Relaxed structures: IrLa on amorphous ZrO2

The learned potential PET-MAD made the oxide and the electrode by melting and quenching. DFT then relaxed the atoms toward forces of 0.1 eV/Å.

A periodic stack of oxide and electrode (Ir24La23O84Zr42), relaxed in r2SCAN:
173
Lattice="10.5 0 0 0 10.5 0 0 0 25.524" pbc="T T T"
Zr 6.872 8.306 0.033
Zr 4.63 0.071 0.104
Zr 8.297 1.913 0.252
Zr 4 3.35 0.644
O 6.756 0.305 0.783
O 0.701 5.226 0.752
O 2.755 10.136 0.909
O 2.15 2.61 1.128
O 5.162 8.751 1.076
Zr 10.194 6.802 1.154
O 7.762 3.727 1.282
O 6.408 6.457 1.274
O 10.149 2.75 1.449
O 8.477 8.294 1.35
O 4.764 1.628 1.622
O 0.478 0.01 1.748
O 2.729 7.32 1.669
O 4.093 4.823 2.118
Zr 4.603 7.054 2.198
O 8.427 1.298 2.345
Zr 9.118 9.826 2.41
Zr 2.072 9.04 2.459
Zr 1.155 1.863 2.705
Zr 6.341 1.048 2.841
O 0.226 7.963 2.867
Zr 8.839 3.487 3.015
O 9.413 5.499 3.097
O 3.839 8.794 3.466
O 7.28 9.781 3.49
O 6.986 2.845 3.742
O 2.643 2.781 3.8
O 1.927 0.24 3.942
O 10.444 2.783 4.101
Zr 3.44 4.689 4.073
O 4.598 6.463 4.21
O 9.81 9.958 4.337
O 5.159 1.06 4.528
O 1.698 5.555 4.474
Zr 10.352 6.586 4.544
Zr 3.417 1.551 5.299
Zr 4.093 8.32 5.395
Zr 8.071 9.574 5.389
O 4.362 3.519 5.484
O 8.541 7.432 5.58
O 1.192 7.986 5.585
Zr 6.582 2.649 5.806
Zr 0.889 10.079 5.755
O 6.008 8.579 5.873
O 7.354 0.752 6.042
O 8.616 3.227 6.064
O 3.137 9.981 6.187
O 1.394 1.553 6.315
Zr 0.134 3.368 6.297
O 10.347 5.555 6.338
O 6.498 4.698 6.505
Zr 6.746 6.677 6.549
O 3.778 6.833 6.8
O 9.685 9.963 6.911
Zr 1.753 6.421 7.033
O 1.971 4.396 7.34
La 4.417 4.311 7.878
La 9.47 7.9 8.118
La 6.417 10.018 8.072
O 10.192 2.962 8.173
Ir 5.384 1.962 8.327
La 7.987 3.937 8.584
La 2.903 0.311 8.697
Ir 6.91 6.923 9.083
La 9.992 0.705 9.33
Ir 1.228 7.544 9.404
La 4.001 7.311 9.61
La 1.114 4.306 9.746
Ir 8.009 9.153 10.494
Ir 4.939 9.816 10.485
Ir 6.398 5.103 10.86
Ir 1.375 1.839 10.981
La 6.979 1.145 11.3
Ir 9.158 3.364 11.271
La 4.045 2.601 11.401
La 9.168 6.432 11.493
Ir 10.408 8.919 11.624
Ir 4.097 5.321 11.793
Ir 1.826 6.833 11.978
La 2.603 9.8 12.165
La 5.763 7.877 12.796
La 1.259 4.34 13.28
Ir 8.33 9.012 13.26
La 10.027 1.079 13.364
La 7.257 4.08 13.374
Ir 6.966 0.543 14.012
Ir 4.848 1.839 13.989
Ir 3.445 6.787 14.138
Ir 4.372 4.282 14.298
Ir 8.219 6.779 14.521
La 0.628 7.84 14.506
Ir 2.428 1.218 14.797
Ir 2.967 9.257 15.073
Ir 5.936 5.95 15.39
Ir 0.609 2.848 15.483
Ir 9.829 5.087 15.674
Ir 7.776 10.214 16.242
La 7.782 2.568 16.495
La 2.736 5.071 16.512
La 4.296 1.343 16.729
La 4.792 8.022 16.866
La 8.687 7.637 17.121
La 0.166 0.636 17.342
Ir 7.198 5.108 17.482
O 2.866 7.012 18.108
Zr 9.736 4.577 18.233
O 9.549 2.51 18.361
O 4.863 10.095 18.544
O 1.385 4.586 18.619
Zr 7.07 10.279 18.648
O 1.24 9.721 18.919
O 2.727 1.567 18.979
O 6.925 1.922 18.962
O 4.283 3.874 18.966
O 7.398 8.304 19.078
O 9.947 6.595 19.222
O 9.2 0.083 19.41
Zr 6.241 3.955 19.523
Zr 1.538 6.614 19.473
Zr 3.08 10.168 19.627
Zr 2.578 3.464 19.838
Zr 8.699 1.979 20.233
Zr 8.063 7.021 20.453
O 9.777 3.67 20.696
O 6.609 5.57 20.742
O 2.445 5.418 20.796
O 1.52 8.147 20.826
Zr 0.123 9.826 20.756
O 4.058 9.104 21.17
O 2.028 0.179 21.387
O 7.309 2.996 21.425
O 7.367 0.13 21.512
O 9.288 8.514 21.484
O 9.857 1.051 21.758
O 2.434 3.034 21.82
O 6.56 7.864 21.771
O 4.821 1.23 22.084
Zr 5.733 9.732 22.133
O 9.088 6.12 22.179
O 4.646 4.317 22.479
Zr 9.151 4.164 22.561
Zr 5.747 6.118 22.558
Zr 2.539 8.403 22.567
O 3.833 6.84 22.835
Zr 2.839 1.382 22.886
Zr 2.511 5.069 22.852
Zr 5.884 2.809 23.122
Zr 8.707 0.092 23.151
O 1.326 6.869 23.2
O 0.362 9.464 23.166
O 0.584 4.377 23.276
O 7.187 4.629 23.343
Zr 9.869 7.552 23.457
O 7.4 1.535 23.904
O 2.917 9.91 23.92
O 8.28 8.811 24.011
O 5.688 9.582 24.124
O 1.358 1.605 24.273
O 6.252 6.778 24.376
O 4.252 1.788 24.482
O 9.218 3.333 24.55
O 2.813 4.2 24.691
O 9.543 0.475 25.101
O 5.729 3.72 25.118
O 8.934 6.334 25.059
Zr 1.034 10.228 25.1
Zr 0.764 3.544 25.237
Zr 7.215 5.138 25.415
O 0.425 8.244 25.474

A periodic stack of oxide and electrode (Ir24La23O84Zr42), relaxed in r2SCAN:
173
Lattice="10.5 0 0 0 10.5 0 0 0 25.8374" pbc="T T T"
O 4.808 10.44 0.109
Zr 7.967 2.843 0.175
O 9.228 4.516 0.17
Zr 4.157 8.522 0.236
O 1.102 0.644 0.291
Zr 1.782 5.83 0.31
Zr 2.228 2.37 0.412
O 8.759 0.919 0.735
O 6.082 2 0.736
O 6.583 4.549 0.719
O 7.101 8.641 0.76
O 5.061 6.852 1.052
O 2.256 7.684 1.082
O 2.814 4.467 1.539
Zr 4.941 3.804 1.597
O 8.096 6.572 1.644
O 9.703 9.207 1.747
O 3.663 2.01 1.761
O 0.921 2.572 2.025
O 0.576 5.928 2.002
Zr 5.12 0.558 2.11
Zr 10.286 0.891 2.083
O 8.591 2.98 2.16
O 4.184 9.165 2.175
Zr 9.209 4.976 2.324
Zr 0.846 8.028 2.637
Zr 7.933 8.401 2.708
O 6.741 10.206 2.915
O 4.812 5.178 3.193
Zr 4.278 7.341 3.204
O 5.759 2.564 3.276
O 1.158 10.114 3.295
Zr 1.819 4.066 3.374
O 9.615 7.39 3.71
O 9.219 1.053 3.82
O 6.33 7.607 3.804
O 10.417 4.177 3.896
O 7.746 4.676 3.873
O 2.328 7.567 3.874
Zr 7.814 2.578 4.047
O 4.317 0.363 4.176
O 2.597 2.468 4.489
Zr 6.116 5.576 4.746
O 8.148 9.254 4.783
Zr 2.237 0.315 4.886
Zr 6.006 9.575 4.852
O 2.131 5.099 5.089
Zr 4.829 2.171 5.234
O 6.68 1.15 5.36
O 4.498 6.803 5.453
Zr 9.014 7.612 5.722
Zr 9.16 0.48 5.852
O 8.848 2.673 5.876
O 5.69 3.92 5.904
O 0.631 0.903 6.078
Zr 2.404 6.899 6.051
O 2.724 9.288 6.068
O 7.484 6.338 6.233
La 0.763 3.452 6.308
O 0.349 7.228 6.273
O 3.643 1.395 6.72
O 5.715 9.24 6.889
O 9.168 9.25 7.032
La 7.917 4.088 7.657
Zr 3.965 10.026 7.692
La 5.488 6.904 7.876
Ir 2.557 6.242 8.501
La 10.479 7.89 8.75
La 7.349 10.211 8.712
Ir 0.806 4.435 8.884
La 4.041 3.402 9.01
La 1.226 0.698 9.455
Ir 2.842 8.563 9.532
Ir 6.539 5.289 9.816
Ir 9.205 5.551 9.877
Ir 4.755 0.374 10.023
Ir 6.402 2.374 10.027
Ir 7.659 7.743 10.072
Ir 1.742 3.006 10.745
Ir 9.411 9.92 10.652
La 9.067 2.564 10.876
La 4.972 7.969 11.336
La 1.699 5.772 11.524
Ir 1.178 9.237 11.788
La 6.207 4.29 12.29
La 3.239 0.66 12.47
Ir 9.44 5.019 12.494
La 6.908 0.239 12.595
La 9.069 7.697 12.75
Ir 3.409 3.536 12.802
Ir 10.007 0.385 13.013
Ir 2.351 7.861 13.503
La 0.605 2.931 13.72
Ir 4.562 8.708 14.096
Ir 5.463 2.719 14.402
Ir 7.961 2.054 14.46
Ir 0.715 6.21 14.544
Ir 6.886 8.132 14.646
La 3.428 5.288 15.001
Ir 8.709 10.041 15.027
La 8.296 4.739 15.235
La 1.195 9.629 15.282
Ir 2.963 2.173 15.351
Ir 9.371 7.604 15.765
La 5.031 0.423 15.892
Ir 0.807 3.853 16.317
La 9.187 1.557 17.004
La 7.163 8.306 17.364
La 0.274 6.285 17.712
La 2.658 2.928 18.291
O 7.882 2.923 18.604
O 7.728 0.192 18.769
O 5.051 3.399 19.116
O 5.279 6.841 19.062
Zr 6.348 1.736 19.314
O 8.548 8.079 19.316
O 2.823 4.936 19.796
O 9.492 5.458 19.759
Zr 4.917 8.716 19.837
O 1.131 7.123 20.037
O 0.38 3.378 20.087
Zr 4.826 5.175 20.061
O 0.461 10.281 20.096
O 5.184 0.233 20.304
Zr 8.706 3.602 20.279
Zr 8.905 9.933 20.288
O 2.711 1.954 20.444
Zr 1.823 8.841 20.702
O 9.277 1.586 20.81
O 7.045 5.091 20.822
Zr 8.315 6.817 20.848
Zr 1.057 5.215 20.88
O 6.809 2.467 21.166
Zr 0.843 1.652 21.276
O 6.554 7.952 21.394
O 3.807 8.177 21.455
Zr 4.035 1.05 21.731
O 9.273 8.387 21.76
O 7.635 10.392 21.766
O 2.289 0.112 22.122
O 4.687 5.162 22.156
O 9.857 5.855 22.338
O 8.675 3.61 22.436
O 2.223 5.753 22.463
O 1.201 3.453 22.564
Zr 6.444 4.143 22.692
O 1.366 8.261 22.704
Zr 8.395 1.513 22.849
O 4.497 2.746 22.809
O 10.432 0.773 22.954
Zr 6.623 9.046 23.109
O 5.15 0.067 23.181
Zr 3.284 7.383 23.212
Zr 3.041 4.129 23.531
Zr 10.084 7.608 23.484
Zr 10.093 4.295 24
O 7.018 5.41 24.044
O 6.811 2.549 24.058
Zr 1.45 10.374 24.161
O 7.631 0.069 24.252
O 5.293 7.878 24.314
O 8.092 7.913 24.288
O 2.859 1.419 24.429
O 9.365 2.486 24.539
O 2.845 8.902 24.566
Zr 5.062 1.567 24.726
O 3.293 5.923 24.728
O 0.284 6.21 24.795
O 10.41 9.138 24.818
O 1.466 3.936 25.055
O 4.129 3.389 25.349
Zr 8.629 9.588 25.69
Zr 6.801 6.538 25.802

A periodic stack of oxide and electrode (Ir24La23O84Zr42), relaxed in r2SCAN:
173
Lattice="10.5 0 0 0 10.5 0 0 0 25.615" pbc="T T T"
Zr 9.261 8.747 0.309
Zr 10.21 3.785 0.43
O 2.915 0.246 0.482
Zr 7.294 5.481 0.454
Zr 4.052 7.091 0.482
O 5.207 8.821 0.547
O 8.878 2.065 0.625
O 1.427 2.518 0.613
Zr 6.791 2.04 1.046
O 2.266 7.963 0.953
O 0.33 10.197 1.095
O 7.789 7.498 1.151
O 1.074 4.937 1.313
O 5.559 6.02 1.362
O 3.502 3.758 1.657
O 10.257 7.63 1.745
O 8.255 9.987 1.735
O 6.57 3.886 1.789
O 5.56 0.639 1.87
O 8.777 5.112 1.903
Zr 2.263 9.698 2.128
Zr 6.422 9.182 2.229
Zr 9.756 0.986 2.425
Zr 1.453 6.535 2.429
O 10.206 2.995 2.58
O 3.602 6.697 2.593
Zr 1.874 3.09 2.801
Zr 4.689 4.798 2.985
O 1.574 0.949 3.052
O 7.819 1.793 3.068
Zr 8.806 6.992 3.059
O 4.13 9.411 3.188
Zr 8.005 3.814 3.423
O 6.739 7.617 3.516
O 2.257 4.934 3.673
O 1.743 8.408 3.688
O 3.901 2.736 3.914
O 0.159 6.348 4.049
Zr 4.654 0.827 4.089
O 6.61 10.14 4.127
O 6.154 4.004 4.208
O 9.768 0.584 4.407
O 8.271 5.587 4.479
Zr 3.684 7.583 4.613
O 9.018 8.339 4.64
O 4.503 5.776 4.83
O 1.165 2.953 4.874
Zr 7.922 1.091 5.24
O 8.361 3.11 5.412
Zr 7.018 8.347 5.439
O 3.247 0.461 5.484
Zr 1.184 0.968 5.507
O 5.842 1.654 5.518
Zr 0.39 8.059 5.465
Zr 1.441 4.856 5.575
O 2.14 6.962 5.863
O 5.025 8.407 5.894
Zr 4.917 3.58 5.99
Zr 8.266 5.011 6.361
O 3.004 4.231 6.629
O 7.388 10.052 6.579
O 10.283 5.061 6.828
O 6.366 4.649 6.926
O 7.615 7.01 6.869
O 10.428 7.999 7.423
La 5.038 0.022 7.501
Ir 0.352 1.108 7.906
La 8.806 9.556 8.428
Ir 5.083 2.403 8.537
La 5.879 6.34 8.539
La 1.865 9.095 8.493
La 2.582 3.167 8.77
La 10.165 6.2 9.146
La 8.549 2.543 9.401
Ir 4.032 8.255 9.898
Ir 6.275 9.27 10.175
Ir 0.882 0.715 10.396
Ir 6.441 1.206 10.543
Ir 7.559 5.088 10.599
Ir 2.034 6.869 10.687
Ir 5.511 3.631 10.752
Ir 8.259 7.882 10.762
Ir 3.346 4.768 11.189
Ir 0.164 8.566 11.179
Ir 8.95 0.12 11.256
La 3.455 0.32 11.552
La 0.896 3.315 12.003
La 5.406 6.7 12.036
La 7.297 2.744 12.924
La 9.028 6.26 13.029
La 6.801 9.704 13.295
La 1.898 7.052 13.458
La 0.031 0.005 13.7
La 4.131 3.983 13.949
Ir 2.358 1.674 14.071
Ir 4.861 7.563 14.535
Ir 3.221 9.632 14.483
Ir 0.816 4.077 14.586
Ir 4.933 1.297 14.708
Ir 8.94 3.413 15.103
Ir 6.966 5.142 15.059
Ir 7.5 7.694 15.184
Ir 7.769 1.137 15.424
Ir 10.005 8.168 15.514
Ir 2.405 4.978 16.359
La 4.979 9.834 16.584
La 1.869 2.078 16.707
La 1.861 8.333 16.837
La 6.256 2.907 16.854
La 9.548 5.549 16.931
La 5.071 6.281 16.912
La 8.633 9.818 17.354
O 2.709 0.111 17.892
O 2.914 2.611 18.934
Zr 2.434 4.664 18.9
O 0.332 4.672 19.048
O 8.06 5.482 18.975
O 10.404 9.53 19.145
O 1.93 7.039 19.231
O 4.263 5.574 19.329
O 5.985 7.434 19.33
O 6.208 3.419 19.468
O 7.857 0.257 19.672
Zr 3.172 0.7 19.685
Zr 3.859 7.67 19.735
Zr 6.26 5.489 20.028
Zr 6.192 9.427 20.142
O 8.996 2.574 20.233
O 5.224 0.772 20.386
Zr 9.344 4.653 20.351
Zr 0.659 8.046 20.436
Zr 9.905 0.591 20.49
Zr 7.003 2.007 20.594
O 2.488 9.302 20.643
O 1.225 1.508 20.918
O 9.899 6.683 21.317
O 2.496 4.389 21.414
O 7.512 4.824 21.52
O 4.767 8.513 21.456
O 7.351 8.47 21.721
O 10.493 9.509 21.695
O 5.247 5.937 21.981
O 8.587 0.627 22.189
O 10.191 4.237 22.175
O 1.863 7.138 22.344
Zr 1.356 3.048 22.371
O 6.888 2.462 22.562
Zr 3.01 8.932 22.683
Zr 3.352 5.601 22.948
Zr 8.91 9.135 22.905
Zr 6.328 4.372 23.161
Zr 5.979 7.953 23.211
Zr 0.05 5.978 23.278
O 4.416 3.883 23.42
O 4.753 9.841 23.544
O 2.413 2.052 23.823
O 1.771 9.929 23.756
O 1.574 4.699 23.861
O 3.983 7.475 23.876
Zr 8.329 1.714 23.979
O 10.321 2.408 24.095
O 9.985 7.81 24.123
O 6.516 6.167 24.282
O 7.49 8.716 24.328
O 9.521 10.423 24.518
Zr 1.034 0.802 24.937
O 7.318 3.625 24.873
O 9.439 5.262 24.86
O 6.86 0.792 25.01
O 3.528 5.431 25.134
Zr 4.786 0.223 25.308
Zr 3.25 3.403 25.264
O 4.874 2.264 25.555
